Relaxed structures: TaS4

The amount of Sb in TaS4 was varied, by putting it in place of one S atom (site 4 of 4) in cells of 40 and 20 atoms. In each cell the atoms and the lattice relaxed.

TaS4 (C2/c), relaxed in r2SCAN+D3(BJ):
{"group": "C2/c", "cell": {"a": 13.288, "b": 10.432, "c": 6.996, "beta": 113.5}, "sites": [["S", "8f", 0.0089, 0.3475, 0.5183], ["S", "8f", 0.0286, 0.1505, 0.5362], ["S", "8f", 0.2286, 0.1906, 0.2586], ["S", "8f", 0.2476, 0.0592, 0.0539], ["Ta", "8f", 0.1326, 0.2487, 0.8824]]}

TaS4 (C2/c), relaxed in rVV10:
{"group": "C2/c", "cell": {"a": 13.581, "b": 10.376, "c": 7.016, "beta": 114.33}, "sites": [["S", "8f", 0.0055, 0.3504, 0.5129], ["S", "8f", 0.0256, 0.1483, 0.5307], ["S", "8f", 0.2325, 0.1909, 0.2648], ["S", "8f", 0.2479, 0.0559, 0.0538], ["Ta", "8f", 0.1315, 0.249, 0.8813]]}

TaS4 (C2/c), relaxed in HSE06+D3(BJ):
{"group": "C2/c", "cell": {"a": 13.012, "b": 10.133, "c": 6.815, "beta": 112.22}, "sites": [["S", "8f", 0.0123, 0.3497, 0.5164], ["S", "8f", 0.03, 0.1476, 0.5322], ["S", "8f", 0.2257, 0.1916, 0.2633], ["S", "8f", 0.2475, 0.0553, 0.0584], ["Ta", "8f", 0.1325, 0.2482, 0.8822]]}

Sb substituting for S (site 4 of 4) in TaS4 (C2/c), 3.12% Sb, relaxed in r2SCAN+D3(BJ):
40
Lattice="3.7214 -5.1292 6.4266 3.8325 5.4339 6.5994 -9.411 5.2809 6.3656" pbc="T T T"
S -1.715 1.692 3.037
Sb 1.746 0.436 3.733
S 0.886 2.395 4.959
S 3.593 3.906 6.33
S 3.737 1.844 6.476
S -2.717 3.715 6.537
S 3.797 -1.428 6.552
S 0.23 -0.546 6.612
S -2.487 1.663 6.686
S -6.286 4.652 6.695
Ta 1.665 -2.494 7.199
Ta -4.862 2.665 7.157
S -0.624 -1.861 7.998
S -7.123 3.272 7.992
S 0.094 3.408 8.073
Ta 4.335 -2.41 8.928
Ta -2.158 2.727 8.901
S -4.51 1.678 9.399
S -0.782 4.753 9.381
S 2.158 -1.371 9.481
S -4.329 3.74 9.492
S 2.462 1.765 9.894
S -4.082 7.061 9.874
S -1.088 0.775 10.036
S 2.649 3.829 9.974
Ta 0.298 2.795 10.489
Ta -6.209 8.1 10.502
S -1.962 2.14 11.324
S -1.235 7.462 11.349
S 5.293 2.262 11.392
Ta 3.018 2.86 12.216
Ta -3.516 8.116 12.172
S 4.48 0.907 12.733
S 0.634 3.866 12.692
S -2.097 6.115 12.664
S 0.871 1.814 12.857
S -5.383 1.793 13.113
S -2.78 3.437 14.491
S -3.607 4.897 15.71
S -0.128 4.001 16.367

Sb substituting for S (site 4 of 4) in TaS4 (C2/c), 3.12% Sb, relaxed in rVV10:
40
Lattice="3.7948 -5.1257 6.4349 3.8972 5.3814 6.5752 -9.5857 5.2433 6.3403" pbc="T T T"
S -1.731 1.668 3.065
Sb 1.76 0.379 3.739
S 0.92 2.407 4.978
S 3.676 3.902 6.344
S 3.808 1.796 6.481
S -2.774 3.699 6.493
S 0.255 -0.536 6.591
S -2.543 1.604 6.64
S -6.389 4.639 6.675
Ta -4.93 2.629 7.15
Ta 1.709 -2.506 7.209
S -0.61 -1.874 8.031
S -7.229 3.224 7.998
S 0.076 3.366 8.027
Ta 4.412 -2.415 8.923
Ta -2.209 2.686 8.877
S -4.579 1.62 9.412
S -0.801 4.732 9.375
S 2.219 -1.349 9.501
S -4.388 3.729 9.5
S 2.479 1.688 9.845
S -4.191 6.959 9.801
S 2.685 3.795 9.926
S -1.11 0.705 10.014
Ta 0.31 2.746 10.479
Ta -6.321 8.044 10.463
S -1.983 2.097 11.34
S 5.362 2.192 11.342
S -1.284 7.393 11.273
Ta -3.602 8.038 12.113
Ta 3.055 2.795 12.186
S -2.148 6.013 12.614
S 4.544 0.818 12.722
S 0.657 3.832 12.704
S 0.894 1.737 12.866
S -5.733 3.82 12.859
S -5.494 1.717 13.066
S -2.848 3.369 14.423
S -3.662 4.872 15.666
S -0.139 3.948 16.296

Sb substituting for S (site 4 of 4) in TaS4 (C2/c), 3.12% Sb, relaxed in HSE06+D3(BJ):
40
Lattice="3.7172 -4.9566 6.3468 3.8205 5.2337 6.5079 -9.1967 5.0955 6.1624" pbc="T T T"
S -1.671 1.571 2.993
Sb 1.76 0.361 3.683
S 0.884 2.307 4.9
S 3.566 3.785 6.284
S 3.694 1.73 6.393
S -2.576 3.613 6.38
S -2.367 1.568 6.508
S 0.273 -0.486 6.551
S -6.139 4.527 6.554
Ta -4.704 2.558 6.991
Ta 1.71 -2.425 7.096
S -6.967 3.116 7.806
S -0.574 -1.83 7.89
S 0.193 3.285 7.898
Ta -2.054 2.622 8.714
Ta 4.335 -2.343 8.799
S -4.369 1.578 9.222
S -0.683 4.633 9.184
S -4.213 3.634 9.299
S 2.165 -1.328 9.365
S -3.889 6.783 9.617
S 2.541 1.68 9.71
S 2.695 3.736 9.79
S -0.997 0.692 9.865
Ta -6.006 7.823 10.249
Ta 0.386 2.696 10.305
S -1.867 2.065 11.131
S -1.081 7.212 11.091
S 5.329 2.208 11.197
Ta -3.361 7.822 11.898
Ta 3.058 2.753 12.013
S -1.937 5.839 12.364
S 4.526 0.815 12.491
S 0.714 3.75 12.504
S 0.925 1.704 12.64
S -5.37 3.744 12.622
S -5.157 1.691 12.779
S -2.577 3.311 14.169
S -3.407 4.767 15.37
S 0.033 3.884 16.03

Sb substituting for S (site 4 of 4) in TaS4 (C2/c), 6.25% Sb, relaxed in r2SCAN+D3(BJ) (doubtful):
20
Lattice="-2.7672 0.1029 6.4101 6.4679 -5.2258 0.0514 6.6672 5.5053 0.3158" pbc="T T T"
S 3.125 -0.642 0.09
S 6.456 1.923 0.227
S 6.84 -3.635 0.437
Ta 4.508 -2.58 0.829
S 2.223 -1.89 1.559
S 9.446 -1.964 1.836
Ta 7.118 -2.463 2.57
S 8.619 -0.444 2.978
S 4.781 -3.417 3.137
S 4.968 -1.352 3.051
S 5.6 3.84 3.643
S 5.334 1.77 3.687
Sb 1.743 0.509 3.866
Ta 3.233 2.887 4.239
S 0.886 2.533 4.985
S 8.161 2.22 5.19
Ta 5.868 2.943 5.923
S 3.594 4.08 6.375
S 3.892 -1.48 6.552
S 7.283 0.986 6.599

Sb substituting for S (site 4 of 4) in TaS4 (C2/c), 6.25% Sb, relaxed in rVV10 (doubtful: this method may have relaxed the cell to another structure than the given one):
20
Lattice="-2.709 -0.0168 6.2676 6.613 -5.2103 0.269 6.7632 5.4095 0.3094" pbc="T T T"
S 6.499 1.912 0.36
S 6.9 -3.684 0.534
Ta 4.558 -2.52 0.924
S 3.053 2.941 1.735
S 2.266 -2.141 1.832
Ta 7.248 -2.511 2.69
S 8.957 -0.568 3.032
S 5.123 -1.29 3.156
S 4.929 -3.397 3.281
S 5.724 3.674 3.601
S 5.472 1.577 3.72
Sb 1.799 0.325 3.75
Ta 3.365 2.76 4.247
S 7.59 -2.654 5.145
S 8.339 1.948 5.13
Ta 6.074 2.804 5.955
S 0.709 -0.525 6.075
S 3.773 3.992 6.392
S 4.127 -1.609 6.531
S 7.457 0.773 6.637

Sb substituting for S (site 4 of 4) in TaS4 (C2/c), 6.25% Sb, relaxed in HSE06+D3(BJ):
20
Lattice="-2.6917 0.1202 6.2657 6.3914 -5.005 0.0757 6.5766 5.2572 0.3669" pbc="T T T"
S 6.568 -1.407 0.204
S 3.007 -0.569 0.265
S 6.791 -3.455 0.388
Ta 4.465 -2.49 0.847
S 2.165 -1.936 1.592
S 9.336 -1.785 1.827
Ta 7.04 -2.36 2.558
S 8.478 -0.33 3.013
S 4.766 -3.41 3.104
S 4.867 -1.348 3.095
S 5.339 1.746 3.572
S 5.52 3.809 3.606
Sb 1.813 0.41 3.745
Ta 3.221 2.788 4.181
S 0.896 2.359 4.934
S 8.128 2.271 5.079
Ta 5.822 2.829 5.833
S 7.3 0.893 6.373
S 3.554 3.881 6.36
S 3.688 1.828 6.506
